Relaxed surfaces of CsAlPd2Ge (P4/nmm)

Miller indices refer to the conventional cell with roughly a = 4.4 Å, c = 12.2 Å. A slab's termination, or an adsorbate's site, needn't be the most stable one. Unless it was free, the lattice is the bulk crystal's, which may come from another functional.

A (001) slab (2 Al, 2 Cs, 2 Ge and 4 Pd atoms), relaxed in r2SCAN+rVV10:
10
Lattice="4.2832 0 0 0 4.2832 0 0 0 25.7537" pbc="T T F"
Cs 3.212 3.212 8.112
Ge 1.071 1.071 10.018
Pd 3.212 1.071 11.388
Pd 1.071 3.212 11.388
Al 3.212 3.212 12.785
Al 1.071 1.071 12.969
Pd 3.212 1.071 14.366
Pd 1.071 3.212 14.366
Ge 3.212 3.212 15.736
Cs 1.071 1.071 17.641

A (212) slab (14 Al, 14 Cs, 14 Ge and 28 Pd atoms), relaxed in r2SCAN+rVV10 with the first 24 atoms held:
70
Lattice="9.5774 0 0 1.9155 12.8936 0 0 0 29.2245" pbc="T T F"
Al 6.225 2.906 12.352
Pd 1.437 1.57 12.767
Pd 4.31 4.691 12.799
Al 9.099 3.355 13.215
Ge 2.394 6.301 13.301
Pd 4.31 1.854 13.682
Pd 7.183 4.976 13.714
Cs 5.268 8.317 13.677
Cs 8.141 11.406 13.719
Ge 9.099 0.529 14.094
Al 2.394 3.475 14.181
Pd 7.183 2.139 14.596
Pd 10.056 5.26 14.628
Al 5.268 3.924 15.044
Ge 8.141 6.87 15.13
Pd 0.479 2.423 15.511
Pd 3.352 5.545 15.543
Cs 1.437 8.886 15.506
Cs 4.31 11.975 15.548
Ge 5.268 1.098 15.923
Al 8.141 4.044 16.01
Pd 3.352 2.708 16.425
Pd 6.225 5.829 16.457
Al 1.437 4.493 16.873
Cs 6.889 5.138 7.268
Ge 1.658 1.598 7.763
Cs 6.314 11.304 8.173
Pd 9.32 3.131 8.389
Al 4.169 1.984 8.816
Pd 9.293 0.491 9.2
Pd 2.385 3.652 9.29
Al 7.272 2.126 9.503
Ge 9.966 5.131 9.604
Cs 3.356 6.977 9.687
Pd 2.433 0.755 10.127
Pd 5.348 3.754 10.106
Ge 9.18 12.432 10.19
Al 0.481 2.334 10.626
Pd 5.269 0.939 10.845
Pd 8.087 4.112 10.947
Al 3.339 2.813 11.445
Ge 6.193 5.73 11.435
Cs 2.479 10.891 11.543
Cs 9.023 7.812 11.686
Pd 8.058 1.244 11.93
Pd 1.365 4.469 11.921
Ge 5.33 12.847 12.237
Ge 4.247 7.446 16.988
Pd 6.297 2.93 17.304
Pd 9.181 6.155 17.294
Cs 10.131 12.48 17.538
Cs 7.098 9.401 17.682
Ge 1.469 1.669 17.79
Al 4.323 4.586 17.779
Pd 9.153 3.287 18.277
Pd 2.393 6.459 18.379
Al 7.181 5.065 18.599
Ge 9.974 7.861 19.035
Pd 2.314 3.644 19.119
Pd 5.228 6.644 19.098
Cs 4.306 0.422 19.538
Ge 7.273 2.267 19.621
Al 9.968 5.272 19.721
Pd 5.277 3.747 19.935
Pd 7.947 6.908 20.024
Al 3.493 5.415 20.409
Pd 7.919 4.268 20.836
Cs 3.263 8.988 21.051
Ge 6.004 5.801 21.462
Cs 0.773 2.261 21.957

A (212) slab (20 Al, 20 Cs, 20 Ge and 40 Pd atoms), relaxed in r2SCAN+rVV10 with the first 26 atoms held:
100
Lattice="9.5774 0 0 1.9155 12.8936 0 0 0 34.7115" pbc="T T F"
Ge 8.141 6.87 15.13
Pd 0.479 2.423 15.511
Pd 3.352 5.545 15.543
Cs 1.437 8.886 15.506
Cs 4.31 11.975 15.548
Ge 5.268 1.098 15.923
Al 8.141 4.044 16.01
Pd 3.352 2.708 16.425
Pd 6.225 5.829 16.457
Al 1.437 4.493 16.873
Ge 4.31 7.439 16.959
Pd 6.225 2.992 17.34
Cs 7.183 9.455 17.335
Pd 9.099 6.114 17.372
Cs 10.056 12.545 17.377
Ge 1.437 1.667 17.752
Al 4.31 4.613 17.839
Pd 9.099 3.277 18.254
Pd 2.394 6.398 18.286
Al 7.183 5.062 18.702
Ge 10.056 8.008 18.788
Cs 4.31 0.22 19.206
Pd 2.394 3.561 19.169
Pd 5.268 6.683 19.201
Cs 3.352 10.024 19.164
Ge 7.183 2.236 19.581
Cs 6.894 5.149 7.337
Ge 1.651 1.629 7.857
Cs 6.309 11.315 8.198
Pd 9.307 3.142 8.492
Al 4.111 1.986 8.852
Pd 9.267 0.496 9.209
Pd 2.354 3.669 9.383
Al 7.242 2.109 9.549
Ge 9.936 5.154 9.688
Cs 3.33 6.988 9.679
Pd 2.387 0.743 10.213
Pd 5.314 3.736 10.155
Ge 9.169 12.426 10.216
Al 0.458 2.287 10.743
Pd 5.228 0.925 10.848
Pd 8.055 4.083 10.988
Ge 6.168 5.734 11.433
Al 3.297 2.788 11.506
Cs 2.461 10.884 11.559
Cs 8.998 7.832 11.701
Pd 8.025 1.229 11.972
Pd 1.323 4.467 11.99
Ge 5.321 12.833 12.3
Al 6.184 2.874 12.394
Pd 4.264 4.717 12.796
Pd 1.461 1.547 12.945
Al 9.051 3.337 13.259
Ge 2.388 6.375 13.284
Cs 5.272 8.365 13.623
Cs 8.142 11.363 13.596
Pd 4.321 1.86 13.718
Pd 7.164 4.994 13.697
Ge 9.073 0.47 14.124
Al 2.393 3.514 14.215
Pd 10.055 5.294 14.648
Pd 7.179 2.134 14.652
Al 5.262 3.941 15.036
Al 10.061 5.165 19.675
Pd 5.269 3.812 20.063
Pd 8.145 6.973 20.059
Al 3.353 5.592 20.496
Ge 6.251 8.636 20.587
Pd 8.16 4.112 21.014
Pd 1.425 7.246 20.993
Cs 0.474 0.741 21.088
Cs 9.097 10.637 21.115
Ge 3.358 2.731 21.428
Al 6.273 5.769 21.452
Pd 4.285 7.559 21.766
Pd 1.482 4.389 21.916
Al 9.14 6.232 22.318
Ge 2.341 9.167 22.412
Pd 4.423 4.639 22.722
Pd 7.299 7.878 22.739
Cs 6.326 1.274 23.011
Al 2.449 6.318 23.206
Cs 5.201 11.116 23.153
Ge 9.156 3.372 23.279
Pd 7.269 5.023 23.723
Pd 10.095 8.182 23.863
Al 5.288 6.819 23.969
Pd 3.36 8.363 24.498
Ge 8.07 9.574 24.496
Pd 10.01 5.37 24.557
Cs 2.417 2.118 25.032
Ge 5.388 3.952 25.024
Al 8.082 6.997 25.162
Pd 3.393 5.437 25.329
Pd 6.057 8.61 25.502
Al 1.635 7.121 25.86
Pd 6.017 5.965 26.22
Cs 10.93 10.685 26.514
Ge 4.095 7.477 26.854
Cs 8.43 3.957 27.375

A (311) slab (18 Al, 18 Cs, 18 Ge and 36 Pd atoms), relaxed in r2SCAN+rVV10:
90
Lattice="13.5445 0 0 -4.0634 12.3856 0 0 0 28.4782" pbc="T T F"
Cs 7.512 8.873 7.711
Cs 0.521 3.713 7.751
Cs 2.532 9.577 8.016
Ge 4.785 0.258 8.287
Al 11.377 0.295 8.511
Pd 9.445 1.805 8.93
Pd 2.778 1.597 8.974
Ge 7.318 2.991 9.015
Pd -1.256 11.255 9.299
Pd 5.362 11.398 9.293
Al 0.663 0.385 9.582
Al 7.363 0.405 9.604
Ge 10.173 10.118 9.738
Cs 10.15 5.108 9.85
Pd 5.347 2.08 10.129
Pd 12.217 1.929 10.161
Ge 3.255 3.444 10.456
Pd 8.058 11.308 10.468
Pd 1.361 11.545 10.647
Al 10.094 0.763 11.05
Al 3.296 0.41 11.124
Cs -0.624 8.46 11.235
Ge 5.957 10.065 11.225
Cs 5.998 5.534 11.322
Pd 1.219 2.148 11.39
Pd 8.062 2.315 11.442
Ge -0.709 3.752 11.8
Pd 3.976 11.643 11.84
Pd -2.889 11.501 11.88
Al 12.757 0.64 12.301
Al 6.048 1.005 12.315
Pd 3.901 2.396 12.678
Pd 10.843 2.457 12.734
Cs 8.764 8.507 12.74
Ge 2 10.325 12.728
Cs 2.031 5.78 12.757
Pd 6.62 11.745 13.104
Ge 8.846 4.021 13.164
Pd 0.056 11.807 13.295
Al 1.956 0.974 13.569
Al 8.805 1.024 13.618
Pd -0.056 2.575 13.996
Pd 6.835 2.709 14.03
Ge -2.011 10.485 14.049
Cs 4.694 8.638 14.181
Cs 11.56 5.97 14.297
Ge 4.72 4.122 14.429
Pd 9.418 11.899 14.448
Pd 2.765 12.032 14.482
Al 4.816 1.248 14.91
Al 11.511 1.198 14.86
Pd 2.653 2.8 15.183
Ge 7.407 10.587 15.314
Pd 9.634 2.863 15.374
Cs 7.489 6.1 15.738
Cs 0.678 8.828 15.722
Pd 5.411 12.15 15.744
Ge 0.709 4.282 15.75
Pd -1.192 12.212 15.8
Al 0.725 1.217 16.163
Al 7.56 1.582 16.177
Pd 12.278 2.964 16.638
Pd 5.598 3.107 16.598
Ge 3.418 10.856 16.678
Pd 8.192 12.293 17.037
Pd 5.553 0.074 17.088
Cs 3.333 6.148 17.243
Cs 10.255 9.074 17.156
Ge 10.296 4.543 17.253
Al 10.223 1.459 17.428
Al 3.476 1.811 17.354
Pd 1.348 3.062 17.831
Pd 8.196 3.299 18.01
Ge -0.546 11.163 18.023
Pd 1.425 0.141 18.349
Pd 8.1 0.292 18.317
Cs 6.103 9.499 18.628
Ge 6.08 4.489 18.74
Al -0.591 1.817 18.874
Al 6.11 1.837 18.896
Pd 10.891 3.21 19.185
Pd 3.965 3.353 19.179
Pd 10.871 0.417 19.549
Pd 3.995 0.624 19.504
Ge 8.935 11.616 19.463
Al 8.94 1.927 19.967
Ge 1.987 1.963 20.191
Cs 0.177 5.03 20.462
Cs 2.188 10.894 20.727
Cs 8.741 5.735 20.768

A (100) slab (6 Al, 6 Cs, 6 Ge and 12 Pd atoms), relaxed in r2SCAN+rVV10:
30
Lattice="4.2832 0 0 0 12.3113 0 0 0 27.0879" pbc="T T F"
Cs 3.212 8.466 7.284
Ge 3.212 2.574 8
Al 3.212 12.26 8.277
Pd 1.071 1.494 8.35
Pd 1.071 11.017 8.456
Cs 1.071 4.686 10.093
Ge 1.071 9.35 10.249
Pd 3.212 1.568 10.441
Pd 3.212 10.809 10.413
Al 1.071 0.179 10.482
Cs 3.212 7.535 12.39
Pd 1.071 10.787 12.424
Ge 3.212 2.996 12.536
Al 3.212 12.28 12.52
Pd 1.071 1.572 12.561
Pd 3.212 10.739 14.527
Al 1.071 0.031 14.567
Ge 1.071 9.316 14.552
Pd 3.212 1.524 14.664
Cs 1.071 4.776 14.698
Pd 1.071 10.743 16.647
Al 3.212 12.132 16.606
Pd 1.071 1.503 16.675
Ge 3.212 2.961 16.838
Cs 3.212 7.625 16.995
Pd 3.212 1.294 18.632
Pd 3.212 10.817 18.738
Al 1.071 0.051 18.811
Ge 1.071 9.738 19.088
Cs 1.071 3.846 19.803

A (102) slab (8 Al, 8 Cs, 8 Ge and 16 Pd atoms), relaxed in r2SCAN+rVV10 with the first 16 atoms held:
40
Lattice="4.2832 0 0 0 14.9983 0 0 0 31.9679" pbc="T T F"
Ge 1.071 9.407 13.23
Al 3.212 5.895 13.396
Pd 1.071 7.044 14.196
Pd 3.212 3.382 14.257
Al 1.071 4.531 15.056
Ge 3.212 1.019 15.222
Cs 1.071 13.306 15.944
Pd 1.071 2.159 16.014
Pd 3.212 5.821 15.953
Cs 3.212 9.672 16.024
Ge 1.071 6.96 16.746
Al 3.212 3.449 16.912
Pd 1.071 4.598 17.711
Pd 3.212 0.936 17.772
Al 1.071 2.084 18.572
Ge 3.212 13.571 18.737
Ge 3.212 6.246 8.195
Cs 1.071 3.313 8.674
Pd 1.071 6.945 9.097
Al 3.212 8.266 9.889
Pd 3.212 5.703 10.755
Pd 1.071 9.177 10.776
Cs 3.212 11.854 11.289
Al 1.071 6.819 11.592
Ge 3.212 3.372 11.681
Cs 1.071 0.667 12.402
Pd 1.071 4.507 12.506
Pd 3.212 8.235 12.474
Pd 3.212 3.473 19.462
Pd 1.071 14.743 19.493
Cs 3.212 7.312 19.565
Ge 1.071 4.607 20.287
Al 3.212 1.161 20.376
Cs 1.071 11.124 20.679
Pd 1.071 2.276 21.213
Pd 3.212 13.801 21.192
Al 1.071 14.712 22.079
Pd 3.212 1.035 22.871
Cs 3.212 4.667 23.294
Ge 1.071 1.733 23.773

A (102) slab (12 Al, 12 Cs, 12 Ge and 24 Pd atoms), relaxed in r2SCAN+rVV10 with the first 16 atoms held:
60
Lattice="4.2832 0 0 0 14.9983 0 0 0 38.9995" pbc="T T F"
Ge 1.071 6.96 16.746
Al 3.212 3.449 16.912
Pd 1.071 4.598 17.711
Pd 3.212 0.936 17.772
Al 1.071 2.084 18.572
Ge 3.212 13.571 18.737
Pd 3.212 3.374 19.469
Cs 3.212 7.225 19.54
Cs 1.071 10.86 19.46
Pd 1.071 14.711 19.53
Ge 1.071 4.514 20.262
Al 3.212 1.003 20.428
Pd 1.071 2.151 21.227
Pd 3.212 13.488 21.288
Al 1.071 14.636 22.087
Ge 3.212 11.125 22.253
Ge 3.212 6.317 8.22
Cs 1.071 3.367 8.681
Pd 1.071 6.987 9.138
Al 3.212 8.3 9.957
Pd 3.212 5.738 10.785
Pd 1.071 9.216 10.828
Cs 3.212 11.9 11.256
Al 1.071 6.855 11.63
Ge 3.212 3.379 11.676
Cs 1.071 0.681 12.398
Pd 1.071 4.525 12.504
Pd 3.212 8.26 12.54
Ge 1.071 9.512 13.27
Al 3.212 5.857 13.417
Pd 3.212 3.368 14.248
Pd 1.071 7.078 14.196
Al 1.071 4.529 15.06
Ge 3.212 1.021 15.236
Cs 1.071 13.261 15.878
Pd 1.071 2.146 16.021
Pd 3.212 5.827 15.95
Cs 3.212 9.692 16.047
Pd 3.212 0.941 22.978
Cs 1.071 8.394 22.953
Pd 1.071 12.258 23.049
Cs 3.212 4.825 23.121
Ge 1.071 2.066 23.763
Al 3.212 13.556 23.939
Pd 3.212 11.008 24.804
Pd 1.071 14.717 24.751
Al 1.071 12.228 25.582
Ge 3.212 8.573 25.73
Pd 1.071 9.825 26.459
Pd 3.212 13.56 26.496
Cs 3.212 2.406 26.601
Ge 1.071 14.707 27.324
Al 3.212 11.23 27.369
Cs 1.071 6.186 27.743
Pd 3.212 8.869 28.172
Pd 1.071 12.347 28.215
Al 1.071 9.785 29.043
Pd 3.212 11.098 29.861
Cs 3.212 14.719 30.319
Ge 1.071 11.769 30.78

A (201) slab (12 Al, 12 Cs, 12 Ge and 24 Pd atoms), relaxed in r2SCAN+rVV10 with the first 26 atoms held:
60
Lattice="4.2832 0 0 0 24.9924 0 0 0 30.0243" pbc="T T F"
Pd 1.071 9.381 12.648
Pd 3.212 21.877 12.648
Al 3.212 10.929 12.917
Al 1.071 23.256 12.888
Pd 1.071 12.308 13.157
Pd 3.212 24.804 13.157
Ge 1.071 1.18 13.395
Cs 3.212 15.462 13.705
Cs 1.071 5.86 14.209
Ge 3.212 20.143 14.52
Pd 3.212 9.014 14.758
Pd 1.071 21.51 14.758
Al 1.071 10.393 14.997
Al 3.212 23.059 15.027
Pd 3.212 11.941 15.267
Pd 1.071 24.437 15.267
Ge 1.071 13.309 15.505
Cs 3.212 2.599 15.815
Cs 1.071 17.989 16.319
Ge 3.212 7.279 16.63
Pd 1.071 8.647 16.867
Pd 3.212 21.143 16.867
Al 3.212 10.195 17.137
Al 1.071 22.522 17.107
Pd 1.071 11.574 17.377
Pd 3.212 24.07 17.377
Ge 3.212 9.279 7.954
Pd 1.071 10.254 8.523
Cs 3.212 15.676 8.529
Al 3.212 11.781 8.746
Pd 1.071 12.963 9.167
Cs 1.071 6.83 9.614
Ge 3.212 21.256 10.102
Pd 3.212 9.766 10.553
Pd 1.071 22.294 10.582
Cs 3.212 2.747 10.737
Al 3.212 23.822 10.759
Al 1.071 11.121 10.865
Pd 3.212 12.767 11.134
Pd 1.071 0.05 11.182
Ge 1.071 14.187 11.283
Cs 1.071 18.84 11.851
Ge 3.212 7.991 12.368
Ge 1.071 0.468 17.656
Cs 3.212 14.611 18.173
Ge 3.212 19.264 18.741
Pd 3.212 8.409 18.843
Pd 1.071 20.684 18.89
Al 3.212 22.33 19.159
Cs 1.071 5.712 19.287
Al 1.071 9.629 19.265
Pd 3.212 11.157 19.442
Pd 1.071 23.686 19.471
Ge 1.071 12.196 19.922
Cs 3.212 1.629 20.41
Pd 3.212 20.488 20.857
Al 1.071 21.67 21.278
Cs 1.071 17.776 21.495
Pd 3.212 23.197 21.501
Ge 1.071 24.172 22.07

A (201) slab (12 Al, 12 Cs, 12 Ge and 24 Pd atoms), relaxed in r2SCAN+rVV10 with the first 22 atoms held:
60
Lattice="4.2832 0 0 0 24.9924 0 0 0 28.5359" pbc="T T F"
Cs 3.212 16.196 11.906
Cs 1.071 6.594 12.41
Ge 3.212 20.877 12.721
Pd 3.212 9.748 12.958
Pd 1.071 22.244 12.958
Al 1.071 11.127 13.198
Al 3.212 23.793 13.228
Pd 1.071 0.179 13.468
Pd 3.212 12.675 13.468
Ge 1.071 14.043 13.705
Cs 3.212 3.333 14.016
Cs 1.071 18.723 14.52
Ge 3.212 8.013 14.83
Pd 1.071 9.381 15.068
Pd 3.212 21.877 15.068
Al 3.212 10.929 15.338
Al 1.071 23.256 15.308
Pd 1.071 12.308 15.577
Pd 3.212 24.804 15.577
Ge 1.071 1.18 15.815
Cs 3.212 15.462 16.126
Cs 1.071 5.86 16.63
Cs 1.071 8.397 7.413
Ge 3.212 22.128 8.27
Pd 1.071 23.096 8.838
Cs 3.212 3.595 8.919
Pd 3.212 10.669 8.956
Al 1.071 11.944 9.001
Al 3.212 24.628 9.059
Ge 1.071 14.6 9.297
Pd 3.212 13.45 9.411
Pd 1.071 0.819 9.476
Cs 1.071 19.595 9.842
Ge 3.212 8.738 10.512
Pd 1.071 10.097 10.856
Pd 3.212 22.604 10.869
Al 3.212 11.689 11.208
Al 1.071 23.972 11.173
Pd 3.212 0.628 11.441
Pd 1.071 13.077 11.411
Ge 1.071 2.03 11.602
Ge 3.212 20.027 16.934
Pd 3.212 8.98 17.125
Pd 1.071 21.428 17.095
Al 1.071 10.367 17.328
Al 3.212 23.076 17.363
Pd 3.212 11.959 17.68
Pd 1.071 24.444 17.666
Ge 1.071 13.319 18.024
Cs 3.212 2.462 18.694
Pd 1.071 8.607 19.125
Pd 3.212 21.237 19.06
Ge 3.212 7.456 19.239
Al 3.212 10.113 19.535
Al 1.071 22.42 19.477
Pd 1.071 11.387 19.58
Cs 1.071 18.462 19.616
Pd 3.212 23.953 19.698
Ge 1.071 24.92 20.266
Cs 3.212 13.66 21.122
